Relaxed surfaces of CeNi2Si2 (I4/mmm)

Miller indices refer to the conventional cell with roughly a = 4.0 Å, c = 9.6 Å. A slab's termination, or an adsorbate's site, needn't be the most stable one. Unless it was free, the lattice is the bulk crystal's, which may come from another functional.

A (112) slab (3 Ce, 6 Ni and 6 Si atoms, net moment 1.5 μB), relaxed in RPBE:
15
Lattice="5.5992 0 0 0 5.7529 0 0 0 21.7756" pbc="T T F"
Si 3.082 0 7.781
Ce 4.179 2.876 8.384
Ni 1.366 1.29 8.638
Ni 1.366 4.463 8.638
Si 5.104 0 9.089
Si 1.598 2.876 10.274
Ce 2.644 0 10.888
Ni 5.443 1.484 10.888
Ni 5.443 4.269 10.888
Si 3.69 2.876 11.502
Si 0.183 0 12.687
Ni 3.922 1.29 13.137
Ni 3.922 4.463 13.137
Ce 1.108 2.876 13.392
Si 2.205 0 13.995

A (112) slab with N added as an adsorbate (3 Ce, 1 N, 6 Ni and 6 Si atoms, net moment 1.1 μB), relaxed in RPBE with the first 9 atoms held:
16
Lattice="5.5992 0 0 0 5.7529 0 0 0 21.7756" pbc="T T F"
Si 3.082 0 6.531
Ce 4.179 2.876 7.134
Ni 1.366 1.29 7.388
Ni 1.366 4.463 7.388
Si 5.104 0 7.839
Si 1.598 2.876 9.024
Ce 2.644 0 9.638
Ni 5.443 1.484 9.638
Ni 5.443 4.269 9.638
Si 3.698 2.881 10.194
Si 0.152 5.731 11.409
Ni 3.901 4.473 11.81
Ni 3.952 1.395 11.923
Ce 1.172 2.814 12.227
Si 2.162 5.562 12.838
N 2.566 1.463 13.198
